Relaxed structures from a DFT study of Ta(CH3)2Cl adsorbed on Si-terminated TaSi2(10-12)

They can include metastable forms and reference structures, such as a clean host or a free molecule. Learned potentials proposed many of the starting structures, and made any amorphous part.

A slab (C2ClH6Si60Ta28), relaxed in rev-vdW-DF2 with the first 45 atoms held:
97
Lattice="14.3049 0 0 -4.6427 10.6756 0 0 0 25" pbc="T T F"
Si 10.787 1.638 6
Si 6.519 2.264 6.038
Si -0.298 5.197 6
Si 9.74 5.822 6.038
Si 2.923 8.755 6
Si -1.344 9.381 6.038
Si 13.721 0.529 6.488
Si 2.636 4.087 6.488
Si 5.857 7.646 6.488
Ta 8.317 0.564 6.88
Si 4.068 1.101 6.86
Ta 11.538 4.123 6.88
Si 7.289 4.66 6.86
Ta 0.454 7.681 6.88
Si 10.509 8.218 6.86
Ta 0.257 3.004 7.31
Ta 3.478 6.563 7.31
Ta 6.698 10.121 7.31
Ta 1.67 0.107 7.74
Ta 4.891 3.665 7.74
Ta 8.112 7.224 7.74
Si 9.069 3.049 7.759
Si -2.015 6.607 7.759
Si 1.205 10.166 7.759
Si 12.182 1.921 8.132
Si 1.098 5.48 8.132
Si 4.319 9.038 8.132
Si 6.761 2.045 8.581
Si 2.493 2.671 8.62
Si 9.981 5.604 8.581
Si 5.714 6.229 8.62
Si -1.103 9.162 8.581
Si 8.935 9.788 8.62
Si 9.695 0.936 9.069
Si -1.389 4.494 9.069
Si 1.831 8.053 9.069
Si 0.042 1.508 9.442
Si 3.263 5.067 9.442
Si 6.483 8.625 9.442
Ta 4.291 0.971 9.461
Ta 7.512 4.53 9.461
Ta 10.733 8.088 9.461
Ta 10.536 3.411 9.891
Ta -0.548 6.97 9.891
Ta 2.672 10.528 9.891
Ta 11.944 0.501 10.318
Si 5.026 3.437 10.296
Ta 0.856 4.082 10.31
Si 8.27 7.022 10.308
Si -2.822 10.557 10.299
Ta 4.096 7.681 10.422
Si 8.166 2.312 10.739
Si 11.4 5.886 10.733
Si 0.292 9.447 10.686
Si 5.997 6.014 11.128
Si 2.705 2.458 11.231
Si 12.778 3.074 11.156
Si 1.714 6.666 11.207
Si 9.163 9.581 11.235
Si 4.932 10.249 11.176
Si 5.683 1.362 11.724
Si 8.927 4.92 11.658
Si -2.219 8.493 11.694
Ta 0.301 1.391 12.004
Ta 3.499 4.952 12.036
Ta 6.779 8.535 11.998
Si 10.363 1.897 12.061
Si 2.424 9.06 12.124
Si -0.68 5.488 12.225
Ta 3.326 0.236 12.366
Ta 6.498 3.823 12.37
Ta 9.755 7.359 12.391
Ta 0.03 8.038 12.848
Si 1.133 3.833 12.943
Ta 11.152 4.438 12.947
Si 12.19 0.308 13.028
Ta 7.986 0.917 12.97
Si 4.134 2.655 13.231
Si 4.868 6.888 13.171
Si -3.741 9.796 13.239
Si 7.359 6.25 13.267
Si 4.551 9.221 13.347
Si 12.992 2.673 13.543
Si 8.641 3.441 13.594
Si 1.618 6.18 13.598
Si -2.234 6.939 13.599
Si 0.948 10.42 13.592
Ta 10.54 2.052 14.628
H 11.067 5.102 15.036
H 7.598 0.856 15.112
C 8.696 0.973 15.367
C 10.968 4.074 15.501
H 8.962 0.054 15.908
H 8.626 1.809 16.105
H 11.865 3.983 16.13
H 10.076 4.219 16.136
Cl 11.608 1.078 16.51

A slab (C2ClH6Si60Ta28), relaxed in rev-vdW-DF2 with the first 45 atoms held:
97
Lattice="14.3049 0 0 -4.6427 10.6756 0 0 0 25" pbc="T T F"
Si 10.787 1.638 6
Si 6.519 2.264 6.038
Si -0.298 5.197 6
Si 9.74 5.822 6.038
Si 2.923 8.755 6
Si -1.344 9.381 6.038
Si 13.721 0.529 6.488
Si 2.636 4.087 6.488
Si 5.857 7.646 6.488
Ta 8.317 0.564 6.88
Si 4.068 1.101 6.86
Ta 11.538 4.123 6.88
Si 7.289 4.66 6.86
Ta 0.454 7.681 6.88
Si 10.509 8.218 6.86
Ta 0.257 3.004 7.31
Ta 3.478 6.563 7.31
Ta 6.698 10.121 7.31
Ta 1.67 0.107 7.74
Ta 4.891 3.665 7.74
Ta 8.112 7.224 7.74
Si 9.069 3.049 7.759
Si -2.015 6.607 7.759
Si 1.205 10.166 7.759
Si 12.182 1.921 8.132
Si 1.098 5.48 8.132
Si 4.319 9.038 8.132
Si 6.761 2.045 8.581
Si 2.493 2.671 8.62
Si 9.981 5.604 8.581
Si 5.714 6.229 8.62
Si -1.103 9.162 8.581
Si 8.935 9.788 8.62
Si 9.695 0.936 9.069
Si -1.389 4.494 9.069
Si 1.831 8.053 9.069
Si 0.042 1.508 9.442
Si 3.263 5.067 9.442
Si 6.483 8.625 9.442
Ta 4.291 0.971 9.461
Ta 7.512 4.53 9.461
Ta 10.733 8.088 9.461
Ta 10.536 3.411 9.891
Ta -0.548 6.97 9.891
Ta 2.672 10.528 9.891
Ta 11.945 0.5 10.321
Si 5.026 3.438 10.302
Ta 0.856 4.081 10.311
Si 8.272 7.02 10.309
Si -2.824 10.557 10.3
Ta 4.097 7.683 10.434
Si 8.169 2.315 10.729
Si 11.4 5.888 10.727
Si 0.28 9.445 10.682
Si 6.015 6.011 11.114
Si 2.7 2.455 11.235
Si 12.781 3.082 11.152
Si 1.713 6.665 11.209
Si 9.165 9.579 11.235
Si 4.944 10.266 11.171
Si 5.672 1.364 11.729
Si 8.926 4.913 11.661
Si -2.221 8.495 11.69
Ta 0.293 1.391 12
Ta 3.487 4.941 12.04
Ta 6.783 8.525 11.996
Si 10.368 1.898 12.076
Si 2.384 9.055 12.11
Si -0.683 5.495 12.227
Ta 3.319 0.235 12.369
Ta 6.504 3.819 12.377
Ta 9.754 7.359 12.392
Ta 7.947 0.911 12.943
Si 1.111 3.845 12.943
Ta 11.15 4.457 12.938
Ta 0.022 8.042 12.852
Si 12.198 0.306 13.036
Si 4.125 2.649 13.237
Si 4.968 6.76 13.21
Si 4.495 9.081 13.218
Si -3.739 9.793 13.238
Si 7.412 6.237 13.292
Si 12.984 2.66 13.54
Si 8.664 3.405 13.591
Si 1.619 6.191 13.602
Si -2.24 6.953 13.598
Si 0.943 10.428 13.607
Ta 10.652 2.11 14.653
H 10.945 5.186 15.055
Cl 8.769 0.652 15.386
C 11.007 4.152 15.493
H 10.113 4.146 16.148
H 11.921 4.153 16.102
H 11.697 0.305 16.494
C 11.614 1.407 16.507
H 12.616 1.817 16.708
H 10.964 1.67 17.363

A slab (C2ClH6Si60Ta28), relaxed in rev-vdW-DF2 with the first 45 atoms held:
97
Lattice="14.3049 0 0 -4.6427 10.6756 0 0 0 25" pbc="T T F"
Si 10.787 1.638 6
Si 6.519 2.264 6.038
Si -0.298 5.197 6
Si 9.74 5.822 6.038
Si 2.923 8.755 6
Si -1.344 9.381 6.038
Si 13.721 0.529 6.488
Si 2.636 4.087 6.488
Si 5.857 7.646 6.488
Ta 8.317 0.564 6.88
Si 4.068 1.101 6.86
Ta 11.538 4.123 6.88
Si 7.289 4.66 6.86
Ta 0.454 7.681 6.88
Si 10.509 8.218 6.86
Ta 0.257 3.004 7.31
Ta 3.478 6.563 7.31
Ta 6.698 10.121 7.31
Ta 1.67 0.107 7.74
Ta 4.891 3.665 7.74
Ta 8.112 7.224 7.74
Si 9.069 3.049 7.759
Si -2.015 6.607 7.759
Si 1.205 10.166 7.759
Si 12.182 1.921 8.132
Si 1.098 5.48 8.132
Si 4.319 9.038 8.132
Si 6.761 2.045 8.581
Si 2.493 2.671 8.62
Si 9.981 5.604 8.581
Si 5.714 6.229 8.62
Si -1.103 9.162 8.581
Si 8.935 9.788 8.62
Si 9.695 0.936 9.069
Si -1.389 4.494 9.069
Si 1.831 8.053 9.069
Si 0.042 1.508 9.442
Si 3.263 5.067 9.442
Si 6.483 8.625 9.442
Ta 4.291 0.971 9.461
Ta 7.512 4.53 9.461
Ta 10.733 8.088 9.461
Ta 10.536 3.411 9.891
Ta -0.548 6.97 9.891
Ta 2.672 10.528 9.891
Ta 11.944 0.507 10.323
Si 5.034 3.437 10.293
Ta 0.859 4.078 10.308
Si 8.266 7.02 10.305
Ta 4.082 7.646 10.318
Si -2.818 10.56 10.301
Si 8.163 2.312 10.745
Si 11.402 5.884 10.732
Si 0.317 9.447 10.692
Si 2.705 2.457 11.245
Si 12.78 3.078 11.165
Si 5.939 6.037 11.212
Si 1.699 6.645 11.174
Si 9.152 9.579 11.24
Si 4.911 10.221 11.199
Si 5.691 1.36 11.724
Si 8.912 4.943 11.669
Si -2.207 8.49 11.692
Ta 0.298 1.394 12.004
Ta 3.507 4.964 12.026
Ta 6.752 8.544 12.016
Si 10.359 1.908 12.062
Si -0.682 5.491 12.222
Si 2.552 9.039 12.199
Ta 3.341 0.234 12.367
Ta 6.497 3.828 12.37
Ta 9.764 7.364 12.386
Ta 0.052 8.036 12.841
Si 1.138 3.85 12.94
Ta 11.154 4.442 12.941
Si 12.178 0.355 13.031
Ta 7.99 0.921 12.992
Si 4.415 7.272 12.968
Si 4.159 2.659 13.23
Si 7.353 6.259 13.225
Si -3.73 9.8 13.228
Si 13.023 2.716 13.565
Si 8.649 3.465 13.581
Si 1.675 6.221 13.584
Si -2.218 6.943 13.601
Si 4.844 9.561 13.567
Si 0.977 10.403 13.585
Ta 10.505 2.055 14.652
H 11.096 5.088 15.038
H 7.514 1.062 15.1
C 8.573 1.224 15.48
C 10.966 4.067 15.51
H 8.779 0.34 16.101
H 8.405 2.106 16.137
H 11.858 3.959 16.144
H 10.072 4.236 16.138
Cl 11.518 1.03 16.529

A slab (C2ClH6Si60Ta28), relaxed in rev-vdW-DF2 with the first 45 atoms held:
97
Lattice="14.3049 0 0 -4.6427 10.6756 0 0 0 25" pbc="T T F"
Si 10.787 1.638 6
Si 6.519 2.264 6.038
Si -0.298 5.197 6
Si 9.74 5.822 6.038
Si 2.923 8.755 6
Si -1.344 9.381 6.038
Si 13.721 0.529 6.488
Si 2.636 4.087 6.488
Si 5.857 7.646 6.488
Ta 8.317 0.564 6.88
Si 4.068 1.101 6.86
Ta 11.538 4.123 6.88
Si 7.289 4.66 6.86
Ta 0.454 7.681 6.88
Si 10.509 8.218 6.86
Ta 0.257 3.004 7.31
Ta 3.478 6.563 7.31
Ta 6.698 10.121 7.31
Ta 1.67 0.107 7.74
Ta 4.891 3.665 7.74
Ta 8.112 7.224 7.74
Si 9.069 3.049 7.759
Si -2.015 6.607 7.759
Si 1.205 10.166 7.759
Si 12.182 1.921 8.132
Si 1.098 5.48 8.132
Si 4.319 9.038 8.132
Si 6.761 2.045 8.581
Si 2.493 2.671 8.62
Si 9.981 5.604 8.581
Si 5.714 6.229 8.62
Si -1.103 9.162 8.581
Si 8.935 9.788 8.62
Si 9.695 0.936 9.069
Si -1.389 4.494 9.069
Si 1.831 8.053 9.069
Si 0.042 1.508 9.442
Si 3.263 5.067 9.442
Si 6.483 8.625 9.442
Ta 4.291 0.971 9.461
Ta 7.512 4.53 9.461
Ta 10.733 8.088 9.461
Ta 10.536 3.411 9.891
Ta -0.548 6.97 9.891
Ta 2.672 10.528 9.891
Ta 11.945 0.5 10.321
Si 5.026 3.438 10.302
Ta 0.856 4.081 10.312
Si 8.272 7.02 10.309
Si -2.824 10.557 10.3
Ta 4.097 7.683 10.434
Si 8.169 2.315 10.729
Si 11.4 5.889 10.727
Si 0.28 9.445 10.682
Si 6.014 6.011 11.114
Si 2.7 2.455 11.234
Si 12.781 3.082 11.152
Si 1.713 6.665 11.209
Si 9.164 9.579 11.235
Si 4.945 10.267 11.172
Si 5.672 1.364 11.729
Si 8.925 4.913 11.661
Si -2.22 8.495 11.69
Ta 0.292 1.39 12.001
Ta 3.487 4.941 12.04
Ta 6.782 8.525 11.996
Si 10.368 1.899 12.076
Si 2.384 9.055 12.11
Si -0.683 5.495 12.227
Ta 3.319 0.235 12.369
Ta 6.503 3.819 12.377
Ta 9.754 7.359 12.392
Ta 7.948 0.911 12.942
Si 1.112 3.844 12.942
Ta 11.149 4.458 12.938
Ta 0.022 8.043 12.851
Si 12.196 0.307 13.036
Si 4.124 2.649 13.237
Si 4.97 6.758 13.211
Si 4.493 9.079 13.217
Si -3.738 9.793 13.238
Si 7.413 6.237 13.292
Si 12.984 2.66 13.541
Si 8.663 3.403 13.589
Si 1.617 6.189 13.602
Si -2.239 6.954 13.598
Si 0.944 10.429 13.608
Ta 10.652 2.114 14.654
H 10.921 5.195 15.052
Cl 8.777 0.646 15.385
C 10.999 4.162 15.49
H 10.106 4.144 16.147
H 11.914 4.174 16.097
H 11.723 0.326 16.498
C 11.613 1.425 16.514
H 12.602 1.858 16.727
H 10.949 1.669 17.365

A slab (C2ClH6Si60Ta28), relaxed in rev-vdW-DF2 with the first 45 atoms held:
97
Lattice="14.3049 0 0 -4.6427 10.6756 0 0 0 25" pbc="T T F"
Si 10.787 1.638 6
Si 6.519 2.264 6.038
Si -0.298 5.197 6
Si 9.74 5.822 6.038
Si 2.923 8.755 6
Si -1.344 9.381 6.038
Si 13.721 0.529 6.488
Si 2.636 4.087 6.488
Si 5.857 7.646 6.488
Ta 8.317 0.564 6.88
Si 4.068 1.101 6.86
Ta 11.538 4.123 6.88
Si 7.289 4.66 6.86
Ta 0.454 7.681 6.88
Si 10.509 8.218 6.86
Ta 0.257 3.004 7.31
Ta 3.478 6.563 7.31
Ta 6.698 10.121 7.31
Ta 1.67 0.107 7.74
Ta 4.891 3.665 7.74
Ta 8.112 7.224 7.74
Si 9.069 3.049 7.759
Si -2.015 6.607 7.759
Si 1.205 10.166 7.759
Si 12.182 1.921 8.132
Si 1.098 5.48 8.132
Si 4.319 9.038 8.132
Si 6.761 2.045 8.581
Si 2.493 2.671 8.62
Si 9.981 5.604 8.581
Si 5.714 6.229 8.62
Si -1.103 9.162 8.581
Si 8.935 9.788 8.62
Si 9.695 0.936 9.069
Si -1.389 4.494 9.069
Si 1.831 8.053 9.069
Si 0.042 1.508 9.442
Si 3.263 5.067 9.442
Si 6.483 8.625 9.442
Ta 4.291 0.971 9.461
Ta 7.512 4.53 9.461
Ta 10.733 8.088 9.461
Ta 10.536 3.411 9.891
Ta -0.548 6.97 9.891
Ta 2.672 10.528 9.891
Ta 11.942 0.506 10.312
Si 5.047 3.441 10.312
Ta 0.863 4.081 10.297
Si 8.258 6.997 10.292
Ta 4.068 7.632 10.292
Si -2.789 10.577 10.356
Si 8.185 2.324 10.679
Si 11.415 5.876 10.7
Si 0.309 9.432 10.736
Si 1.68 6.638 11.147
Si 9.19 9.568 11.077
Si 4.917 10.169 11.15
Si 12.791 3.055 11.172
Si 2.645 2.455 11.276
Si 5.919 6.039 11.268
Si 5.7 1.343 11.664
Si 8.87 4.92 11.697
Si -2.184 8.515 11.68
Ta 0.248 1.355 12.032
Ta 3.502 4.998 12.019
Si 10.336 1.927 12.146
Ta 6.78 8.528 12.053
Si -0.704 5.504 12.225
Si 2.538 9.024 12.212
Ta 3.391 0.279 12.444
Ta 6.572 3.802 12.361
Ta 9.748 7.329 12.36
Ta 7.934 0.918 12.817
Ta 11.121 4.398 12.785
Si 1.068 3.826 12.932
Si 4.391 7.437 12.93
Si 12.111 0.331 12.986
Ta 0.016 8.084 13.013
Si 4.262 2.761 13.1
Si 7.396 6.198 13.254
Si 9.388 9.662 13.423
Si 1.775 6.261 13.541
Si 12.747 2.625 13.601
Si 8.877 3.316 13.625
Si 5.028 9.883 13.573
Si 1.102 10.474 13.601
Si -2.448 6.565 13.79
Ta -2.568 8.996 14.254
Cl 2.762 0.595 14.937
C -0.487 8.412 15.313
H 0.004 7.475 15.615
H 0.037 9.254 15.79
H -1.457 8.306 15.887
H 10.026 8.103 16.33
C -3.643 9 16.257
H -4.29 9.881 16.386
H -2.957 8.989 17.121
